Relaxed structures from a DFT study of SiI3N(C(CH3)(NCH(CH3)2))(CH(CH3)2) adsorbed on Si-terminated NiSi2(111)

They can include metastable forms and reference structures, such as a clean host or a free molecule. Learned potentials proposed many of the starting structures, and made any amorphous part.

A slab (C8H17I3N2Ni48Si97), relaxed in rev-vdW-DF2 with the first 72 atoms held:
175
Lattice="13.3188 0 0 -6.6594 11.5344 0 0 0 32.5" pbc="T T F"
Si 2.22 0 6
Si 8.879 0 6
Si -1.11 1.922 6
Si 5.549 1.922 6
Si 2.22 3.845 6
Si 8.879 3.845 6
Si -1.11 5.767 6
Si 5.55 5.767 6
Si -4.44 7.69 6
Si 2.22 7.69 6
Si -1.11 9.612 6
Si 5.55 9.612 6
Ni 4.44 0 6.785
Ni 11.099 0 6.785
Ni 1.11 1.922 6.785
Ni 7.769 1.922 6.785
Ni -2.22 3.845 6.785
Ni 4.44 3.845 6.785
Ni 1.11 5.767 6.785
Ni 7.769 5.767 6.785
Ni -2.22 7.69 6.785
Ni 4.44 7.69 6.785
Ni -5.549 9.612 6.785
Ni 1.11 9.612 6.785
Si 0 0 7.57
Si 6.659 0 7.57
Si 3.33 1.922 7.57
Si 9.989 1.922 7.57
Si 0 3.845 7.57
Si 6.659 3.845 7.57
Si -3.33 5.767 7.57
Si 3.33 5.767 7.57
Si 0 7.69 7.57
Si 6.659 7.69 7.57
Si -3.33 9.612 7.57
Si 3.33 9.612 7.57
Si 4.44 0 9.139
Si 11.099 0 9.139
Si 1.11 1.922 9.139
Si 7.769 1.922 9.139
Si -2.22 3.845 9.139
Si 4.44 3.845 9.139
Si 1.11 5.767 9.139
Si 7.769 5.767 9.139
Si -2.22 7.69 9.139
Si 4.44 7.69 9.139
Si -5.549 9.612 9.139
Si 1.11 9.612 9.139
Ni 0 0 9.924
Ni 6.659 0 9.924
Ni 3.33 1.922 9.924
Ni 9.989 1.922 9.924
Ni 0 3.845 9.924
Ni 6.659 3.845 9.924
Ni -3.33 5.767 9.924
Ni 3.33 5.767 9.924
Ni 0 7.69 9.924
Ni 6.659 7.69 9.924
Ni -3.33 9.612 9.924
Ni 3.33 9.612 9.924
Si 2.22 0 10.709
Si 8.879 0 10.709
Si -1.11 1.922 10.709
Si 5.549 1.922 10.709
Si 2.22 3.845 10.709
Si 8.879 3.845 10.709
Si -1.11 5.767 10.709
Si 5.55 5.767 10.709
Si -4.44 7.69 10.709
Si 2.22 7.69 10.709
Si -1.11 9.612 10.709
Si 5.55 9.612 10.709
Si 0.008 0.01 12.276
Si 6.664 0.011 12.276
Si 3.336 1.933 12.275
Si 9.994 1.931 12.276
Si 0.007 3.854 12.274
Si 6.662 3.854 12.276
Si -3.327 5.775 12.275
Si 3.334 5.777 12.277
Si 0.005 7.7 12.276
Si 6.662 7.698 12.275
Si -3.324 9.622 12.276
Si 3.334 9.622 12.275
Ni 2.228 0.008 13.072
Ni 8.883 0.008 13.066
Ni -1.103 1.93 13.067
Ni 5.553 1.93 13.069
Ni 2.225 3.853 13.07
Ni 8.881 3.85 13.069
Ni -1.107 5.775 13.064
Ni 5.552 5.774 13.072
Ni -4.438 7.696 13.066
Ni 2.224 7.7 13.07
Ni -1.106 9.621 13.067
Ni 5.553 9.62 13.066
Si -2.218 3.85 13.849
Si 1.112 5.772 13.85
Si -2.218 7.696 13.848
Si -5.548 9.617 13.85
Si 4.447 0.005 13.866
Si 11.099 0.005 13.851
Si 1.114 1.927 13.855
Si 7.769 1.924 13.861
Si 4.443 3.846 13.859
Si 7.77 5.771 13.853
Si 4.441 7.695 13.855
Si 1.111 9.619 13.859
Si 2.229 0.012 15.448
Si 8.88 0.007 15.447
Si -1.098 1.932 15.442
Si 2.226 3.852 15.45
Si 8.879 3.853 15.445
Si -1.107 5.774 15.439
Si -4.441 7.694 15.441
Si 2.225 7.7 15.447
Si -1.104 9.624 15.447
Si 5.551 9.621 15.444
Si 5.553 1.93 15.452
Si 5.55 5.776 15.451
Ni 4.453 0.008 16.181
Ni 11.103 0.011 16.157
Ni 1.118 1.93 16.167
Ni 7.77 1.924 16.172
Ni -2.214 3.856 16.157
Ni 4.443 3.852 16.17
Ni 1.114 5.773 16.155
Ni 7.772 5.774 16.164
Ni -2.218 7.699 16.153
Ni 4.442 7.7 16.165
Ni -5.55 9.621 16.157
Ni 1.111 9.625 16.17
Si 0.001 0.009 16.897
Si 3.338 1.929 16.908
Si 9.998 1.94 16.869
Si 0.005 3.855 16.899
Si 6.663 3.852 16.897
Si -3.325 5.778 16.896
Si 3.332 5.777 16.904
Si 0.007 7.692 16.879
Si 6.662 7.699 16.9
Si -3.34 9.619 16.872
Si 3.333 9.623 16.899
Si 6.672 0.005 16.962
H -1.267 9.589 18.747
H 9.213 0.438 18.983
H 7.378 2.204 19.467
C -1.311 9.33 19.811
H -1.119 8.254 19.94
N 0.249 11.147 20.006
C 9.253 0.266 20.069
I 2.24 7.751 20.21
H -2.336 9.523 20.165
H 2.967 10.78 20.237
H 9.974 0.975 20.503
C 7.41 1.925 20.531
C -0.311 10.149 20.57
C 7.872 0.474 20.687
H 6.407 2.076 20.954
H 8.11 2.6 21.046
H 7.93 0.219 21.76
N -0.032 9.714 21.924
H -2.97 9.851 22.14
H 5.09 0.487 22.224
Si 1.246 8.629 22.286
H -2.234 8.32 22.695
C -2.343 9.39 22.916
C -0.981 10.084 23.024
C 5.516 0.063 23.147
H 6.474 0.558 23.351
I 0.438 6.7 23.62
I 2.982 9.741 23.665
H -2.877 9.491 23.872
H -0.495 9.72 23.946
H 4.827 0.293 23.971

A slab (C8H17I3N2Ni48Si97), relaxed in rev-vdW-DF2 with the first 72 atoms held:
175
Lattice="13.3188 0 0 -6.6594 11.5344 0 0 0 32.5" pbc="T T F"
Si 2.22 0 6
Si 8.879 0 6
Si -1.11 1.922 6
Si 5.549 1.922 6
Si 2.22 3.845 6
Si 8.879 3.845 6
Si -1.11 5.767 6
Si 5.55 5.767 6
Si -4.44 7.69 6
Si 2.22 7.69 6
Si -1.11 9.612 6
Si 5.55 9.612 6
Ni 4.44 0 6.785
Ni 11.099 0 6.785
Ni 1.11 1.922 6.785
Ni 7.769 1.922 6.785
Ni -2.22 3.845 6.785
Ni 4.44 3.845 6.785
Ni 1.11 5.767 6.785
Ni 7.769 5.767 6.785
Ni -2.22 7.69 6.785
Ni 4.44 7.69 6.785
Ni -5.549 9.612 6.785
Ni 1.11 9.612 6.785
Si 0 0 7.57
Si 6.659 0 7.57
Si 3.33 1.922 7.57
Si 9.989 1.922 7.57
Si 0 3.845 7.57
Si 6.659 3.845 7.57
Si -3.33 5.767 7.57
Si 3.33 5.767 7.57
Si 0 7.69 7.57
Si 6.659 7.69 7.57
Si -3.33 9.612 7.57
Si 3.33 9.612 7.57
Si 4.44 0 9.139
Si 11.099 0 9.139
Si 1.11 1.922 9.139
Si 7.769 1.922 9.139
Si -2.22 3.845 9.139
Si 4.44 3.845 9.139
Si 1.11 5.767 9.139
Si 7.769 5.767 9.139
Si -2.22 7.69 9.139
Si 4.44 7.69 9.139
Si -5.549 9.612 9.139
Si 1.11 9.612 9.139
Ni 0 0 9.924
Ni 6.659 0 9.924
Ni 3.33 1.922 9.924
Ni 9.989 1.922 9.924
Ni 0 3.845 9.924
Ni 6.659 3.845 9.924
Ni -3.33 5.767 9.924
Ni 3.33 5.767 9.924
Ni 0 7.69 9.924
Ni 6.659 7.69 9.924
Ni -3.33 9.612 9.924
Ni 3.33 9.612 9.924
Si 2.22 0 10.709
Si 8.879 0 10.709
Si -1.11 1.922 10.709
Si 5.549 1.922 10.709
Si 2.22 3.845 10.709
Si 8.879 3.845 10.709
Si -1.11 5.767 10.709
Si 5.55 5.767 10.709
Si -4.44 7.69 10.709
Si 2.22 7.69 10.709
Si -1.11 9.612 10.709
Si 5.55 9.612 10.709
Si 0.005 0.009 12.276
Si 6.666 0.009 12.275
Si 3.337 1.93 12.275
Si 9.994 1.933 12.275
Si 0.005 3.853 12.275
Si 6.666 3.853 12.276
Si -3.327 5.776 12.276
Si 3.337 5.777 12.276
Si 0.005 7.698 12.277
Si 6.666 7.7 12.277
Si -3.326 9.622 12.275
Si 3.337 9.621 12.277
Ni 2.224 0.009 13.071
Ni 8.886 0.009 13.067
Ni -1.106 1.93 13.069
Ni 5.555 1.928 13.069
Ni 2.226 3.851 13.062
Ni 8.883 3.852 13.072
Ni -1.109 5.772 13.064
Ni 5.557 5.775 13.068
Ni -4.434 7.698 13.072
Ni 2.226 7.697 13.067
Ni -1.107 9.62 13.063
Ni 5.555 9.62 13.071
Si 1.112 5.771 13.846
Si 1.112 9.617 13.846
Si 4.442 0.002 13.854
Si 11.102 0.004 13.857
Si 1.112 1.929 13.855
Si 7.773 1.926 13.857
Si -2.218 3.849 13.856
Si 4.443 3.849 13.851
Si 7.773 5.772 13.859
Si -2.215 7.694 13.858
Si 4.444 7.693 13.854
Si -5.546 9.616 13.859
Si 2.223 0.007 15.449
Si 8.885 0.009 15.446
Si -1.107 1.928 15.447
Si 5.558 1.93 15.448
Si 2.229 3.854 15.437
Si -1.11 5.771 15.443
Si 5.556 5.777 15.448
Si 2.229 7.698 15.448
Si -1.108 9.624 15.441
Si 8.883 3.854 15.451
Si -4.434 7.699 15.453
Si 5.557 9.62 15.452
Ni 1.114 5.773 16.147
Ni 1.113 9.623 16.147
Ni 4.444 0.007 16.164
Ni 11.104 0.007 16.168
Ni 1.112 1.933 16.164
Ni 7.775 1.93 16.167
Ni -2.217 3.85 16.166
Ni 4.446 3.854 16.155
Ni 7.776 5.777 16.169
Ni -2.211 7.697 16.168
Ni 4.447 7.698 16.162
Ni -5.542 9.621 16.17
Si 0.006 0.011 16.904
Si 6.666 0.004 16.901
Si 3.334 1.929 16.88
Si 9.995 1.929 16.901
Si 0.008 3.858 16.891
Si 6.665 3.854 16.9
Si -3.323 5.777 16.906
Si 3.33 5.779 16.901
Si 0.008 7.694 16.89
Si 6.662 7.699 16.907
Si -3.321 9.619 16.905
Si 3.331 9.619 16.902
H 4.243 3.14 19.472
H 2.118 4.462 19.533
H 1.921 2.085 19.746
H 4.511 4.831 19.949
I 1.707 8.135 19.899
I -0.952 5.249 20.098
C 4.048 3.883 20.26
C 2.542 4.028 20.46
C 1.878 2.665 20.682
H 0.823 2.772 20.968
H 4.537 3.536 21.183
H 4.05 6.683 21.243
Si 1.006 6.189 21.317
H 6.482 7.156 21.405
H 2.397 2.084 21.457
N 2.235 5.025 21.541
H 6.203 5.408 21.607
C 6.031 6.394 22.058
C 4.537 6.679 22.237
H 4.777 8.834 22.271
C 2.979 4.931 22.797
C 4.327 8.047 22.893
H 6.541 6.418 23.033
H 3.259 8.274 23.017
N 3.976 5.656 23.106
H 2.737 2.873 23.383
I 0.263 7.066 23.488
C 2.497 3.879 23.758
H 1.404 3.928 23.873
H 4.8 8.065 23.886
H 2.985 4.016 24.729

A slab (C8H17I3N2Ni48Si97), relaxed in rev-vdW-DF2 with the first 72 atoms held:
175
Lattice="13.3188 0 0 -6.6594 11.5344 0 0 0 32.5" pbc="T T F"
Si 2.22 0 6
Si 8.879 0 6
Si -1.11 1.922 6
Si 5.549 1.922 6
Si 2.22 3.845 6
Si 8.879 3.845 6
Si -1.11 5.767 6
Si 5.55 5.767 6
Si -4.44 7.69 6
Si 2.22 7.69 6
Si -1.11 9.612 6
Si 5.55 9.612 6
Ni 4.44 0 6.785
Ni 11.099 0 6.785
Ni 1.11 1.922 6.785
Ni 7.769 1.922 6.785
Ni -2.22 3.845 6.785
Ni 4.44 3.845 6.785
Ni 1.11 5.767 6.785
Ni 7.769 5.767 6.785
Ni -2.22 7.69 6.785
Ni 4.44 7.69 6.785
Ni -5.549 9.612 6.785
Ni 1.11 9.612 6.785
Si 0 0 7.57
Si 6.659 0 7.57
Si 3.33 1.922 7.57
Si 9.989 1.922 7.57
Si 0 3.845 7.57
Si 6.659 3.845 7.57
Si -3.33 5.767 7.57
Si 3.33 5.767 7.57
Si 0 7.69 7.57
Si 6.659 7.69 7.57
Si -3.33 9.612 7.57
Si 3.33 9.612 7.57
Si 4.44 0 9.139
Si 11.099 0 9.139
Si 1.11 1.922 9.139
Si 7.769 1.922 9.139
Si -2.22 3.845 9.139
Si 4.44 3.845 9.139
Si 1.11 5.767 9.139
Si 7.769 5.767 9.139
Si -2.22 7.69 9.139
Si 4.44 7.69 9.139
Si -5.549 9.612 9.139
Si 1.11 9.612 9.139
Ni 0 0 9.924
Ni 6.659 0 9.924
Ni 3.33 1.922 9.924
Ni 9.989 1.922 9.924
Ni 0 3.845 9.924
Ni 6.659 3.845 9.924
Ni -3.33 5.767 9.924
Ni 3.33 5.767 9.924
Ni 0 7.69 9.924
Ni 6.659 7.69 9.924
Ni -3.33 9.612 9.924
Ni 3.33 9.612 9.924
Si 2.22 0 10.709
Si 8.879 0 10.709
Si -1.11 1.922 10.709
Si 5.549 1.922 10.709
Si 2.22 3.845 10.709
Si 8.879 3.845 10.709
Si -1.11 5.767 10.709
Si 5.55 5.767 10.709
Si -4.44 7.69 10.709
Si 2.22 7.69 10.709
Si -1.11 9.612 10.709
Si 5.55 9.612 10.709
Si 0.004 0.007 12.275
Si 6.666 0.009 12.276
Si 3.338 1.929 12.273
Si 9.994 1.932 12.276
Si 0.005 3.853 12.277
Si 6.665 3.855 12.275
Si -3.326 5.777 12.276
Si 3.337 5.777 12.276
Si 0.006 7.699 12.277
Si 6.663 7.699 12.276
Si -3.325 9.621 12.276
Si 3.335 9.623 12.275
Ni 2.222 0.008 13.068
Ni 8.884 0.009 13.072
Ni -1.106 1.928 13.067
Ni 5.555 1.931 13.069
Ni 2.228 3.848 13.06
Ni 8.883 3.854 13.07
Ni -1.108 5.774 13.067
Ni 5.555 5.775 13.072
Ni -4.438 7.698 13.067
Ni 2.227 7.7 13.066
Ni -1.105 9.619 13.066
Ni 5.552 9.619 13.071
Si 4.442 0.004 13.849
Si 1.115 5.771 13.838
Si 11.102 0.004 13.859
Si 1.112 1.928 13.855
Si 7.773 1.929 13.856
Si -2.217 3.848 13.853
Si 4.442 3.849 13.857
Si 7.772 5.772 13.86
Si -2.219 7.694 13.853
Si 4.441 7.694 13.86
Si -5.549 9.617 13.854
Si 1.113 9.616 13.857
Si 2.222 0.01 15.444
Si -1.109 1.926 15.445
Si 5.556 1.932 15.446
Si 2.234 3.847 15.435
Si 8.885 3.855 15.449
Si -1.106 5.78 15.448
Si -4.439 7.698 15.444
Si 2.225 7.7 15.448
Si -1.103 9.618 15.446
Si 8.885 0.009 15.451
Si 5.555 5.776 15.452
Si 5.55 9.619 15.451
Ni 1.121 5.771 16.131
Ni 4.443 0.009 16.152
Ni 11.102 0.006 16.172
Ni 1.114 1.931 16.166
Ni 7.776 1.934 16.165
Ni -2.214 3.853 16.161
Ni 4.447 3.852 16.169
Ni 7.775 5.776 16.172
Ni -2.218 7.699 16.159
Ni 4.443 7.697 16.171
Ni -5.549 9.622 16.162
Ni 1.115 9.619 16.166
Si 0.005 0.008 16.9
Si 6.667 0.01 16.887
Si 3.335 1.928 16.9
Si 9.997 1.935 16.906
Si 0.013 3.859 16.877
Si 6.665 3.853 16.901
Si -3.324 5.78 16.904
Si 3.326 5.772 16.898
Si 0.006 7.688 16.91
Si 6.661 7.699 16.904
Si -3.33 9.619 16.881
Si 3.331 9.618 16.91
H -1.427 11.334 19.527
H -0.039 9.275 19.602
H -2.425 9.867 19.608
I -1.046 5.25 19.806
H 8.008 8.032 19.883
I 2.253 7.315 20.24
C -1.708 10.484 20.167
H -2.921 7.557 20.388
H -4.502 9.527 20.415
H 0.98 11.292 20.403
C -0.46 9.69 20.535
C -4.822 8.527 20.738
H 8.735 5.764 20.823
H -2.213 10.886 21.059
C -3.64 7.678 21.222
C 0.603 10.594 21.168
Si 0.01 7.006 21.259
N -0.823 8.497 21.375
H 7.76 8.647 21.545
H 1.454 10.014 21.547
C 9.187 6.3 21.672
H 0.19 11.192 21.991
H 10.011 5.688 22.066
N -3.036 8.343 22.366
C -1.819 8.707 22.426
H 8.433 6.413 22.465
H -1.29 10.539 23.418
I 0.196 5.965 23.483
C -1.339 9.461 23.638
H -0.333 9.14 23.939
H -2.047 9.315 24.462

A slab (C8H17I3N2Ni48Si97), relaxed in rev-vdW-DF2 with the first 72 atoms held:
175
Lattice="13.3188 0 0 -6.6594 11.5344 0 0 0 32.5" pbc="T T F"
Si 2.22 0 6
Si 8.879 0 6
Si -1.11 1.922 6
Si 5.549 1.922 6
Si 2.22 3.845 6
Si 8.879 3.845 6
Si -1.11 5.767 6
Si 5.55 5.767 6
Si -4.44 7.69 6
Si 2.22 7.69 6
Si -1.11 9.612 6
Si 5.55 9.612 6
Ni 4.44 0 6.785
Ni 11.099 0 6.785
Ni 1.11 1.922 6.785
Ni 7.769 1.922 6.785
Ni -2.22 3.845 6.785
Ni 4.44 3.845 6.785
Ni 1.11 5.767 6.785
Ni 7.769 5.767 6.785
Ni -2.22 7.69 6.785
Ni 4.44 7.69 6.785
Ni -5.549 9.612 6.785
Ni 1.11 9.612 6.785
Si 0 0 7.57
Si 6.659 0 7.57
Si 3.33 1.922 7.57
Si 9.989 1.922 7.57
Si 0 3.845 7.57
Si 6.659 3.845 7.57
Si -3.33 5.767 7.57
Si 3.33 5.767 7.57
Si 0 7.69 7.57
Si 6.659 7.69 7.57
Si -3.33 9.612 7.57
Si 3.33 9.612 7.57
Si 4.44 0 9.139
Si 11.099 0 9.139
Si 1.11 1.922 9.139
Si 7.769 1.922 9.139
Si -2.22 3.845 9.139
Si 4.44 3.845 9.139
Si 1.11 5.767 9.139
Si 7.769 5.767 9.139
Si -2.22 7.69 9.139
Si 4.44 7.69 9.139
Si -5.549 9.612 9.139
Si 1.11 9.612 9.139
Ni 0 0 9.924
Ni 6.659 0 9.924
Ni 3.33 1.922 9.924
Ni 9.989 1.922 9.924
Ni 0 3.845 9.924
Ni 6.659 3.845 9.924
Ni -3.33 5.767 9.924
Ni 3.33 5.767 9.924
Ni 0 7.69 9.924
Ni 6.659 7.69 9.924
Ni -3.33 9.612 9.924
Ni 3.33 9.612 9.924
Si 2.22 0 10.709
Si 8.879 0 10.709
Si -1.11 1.922 10.709
Si 5.549 1.922 10.709
Si 2.22 3.845 10.709
Si 8.879 3.845 10.709
Si -1.11 5.767 10.709
Si 5.55 5.767 10.709
Si -4.44 7.69 10.709
Si 2.22 7.69 10.709
Si -1.11 9.612 10.709
Si 5.55 9.612 10.709
Si 0.005 0.01 12.275
Si 6.666 0.007 12.275
Si 3.336 1.932 12.277
Si 9.993 1.931 12.275
Si 0.004 3.856 12.276
Si 6.666 3.855 12.275
Si -3.325 5.777 12.276
Si 3.333 5.779 12.276
Si 0.004 7.7 12.277
Si 6.665 7.701 12.275
Si -3.324 9.619 12.276
Si 3.335 9.623 12.277
Ni 2.225 0.005 13.063
Ni 8.883 0.007 13.072
Ni -1.108 1.932 13.067
Ni 5.558 1.928 13.063
Ni 2.223 3.854 13.066
Ni 8.884 3.852 13.069
Ni -1.107 5.776 13.07
Ni 5.554 5.777 13.062
Ni -4.437 7.696 13.072
Ni 2.223 7.7 13.069
Ni -1.107 9.621 13.073
Ni 5.554 9.622 13.07
Si 1.112 1.926 13.844
Si 4.444 3.849 13.845
Si 4.441 0.007 13.859
Si 11.101 0.006 13.856
Si 7.772 1.927 13.857
Si -2.218 3.85 13.857
Si 1.112 5.773 13.854
Si 7.77 5.77 13.856
Si -2.218 7.695 13.859
Si 4.441 7.695 13.851
Si -5.546 9.617 13.855
Si 1.111 9.617 13.859
Si 2.222 0.004 15.442
Si -1.108 1.931 15.445
Si 5.562 1.928 15.441
Si 2.221 3.857 15.447
Si 8.887 3.854 15.447
Si 5.551 5.779 15.439
Si -4.434 7.697 15.45
Si 2.221 7.699 15.449
Si 5.554 9.623 15.448
Si 8.883 0.007 15.451
Si -1.108 5.779 15.451
Si -1.107 9.621 15.454
Ni 1.111 1.928 16.144
Ni 4.446 3.853 16.145
Ni 4.442 0.012 16.169
Ni 11.103 0.009 16.167
Ni 7.776 1.931 16.168
Ni -2.216 3.855 16.168
Ni 1.111 5.777 16.162
Ni 7.772 5.773 16.166
Ni -2.218 7.7 16.17
Ni 4.442 7.698 16.157
Ni -5.545 9.62 16.165
Ni 1.111 9.621 16.17
Si 0.007 0.013 16.901
Si 6.662 0.011 16.908
Si 3.336 1.937 16.886
Si 9.994 1.932 16.9
Si 0.006 3.851 16.899
Si 6.658 3.853 16.893
Si -3.328 5.775 16.905
Si 3.332 5.768 16.9
Si 0.004 7.696 16.908
Si 6.664 7.698 16.885
Si -3.326 9.624 16.905
Si 3.333 9.621 16.899
H 4.984 5.408 19.545
H 5.009 7.908 19.479
I 2.047 3.068 19.856
H 7.1 6.494 19.861
H 3.406 7.26 19.888
I 5.898 2.386 20.154
C 4.441 7.359 20.244
C 5.09 5.997 20.477
C 6.587 6.141 20.77
H 7.036 5.183 21.064
H 1.995 5.853 21.096
H 0.29 7.655 21.132
H 4.442 7.961 21.166
Si 4.029 3.553 21.314
H 1.903 8.361 21.406
N 4.348 5.218 21.525
H 6.775 6.878 21.563
C 1.139 7.696 21.831
H -0.258 5.327 22.015
C 1.687 6.285 22.068
C 0.611 5.389 22.687
C 3.965 5.914 22.753
H 0.795 8.133 22.78
H 0.986 4.371 22.86
N 2.805 6.374 22.995
H 5.781 6.85 23.431
I 3.628 2.49 23.492
H 0.285 5.804 23.652
C 5.061 6.089 23.768
H 5.622 5.153 23.904
H 4.632 6.414 24.722
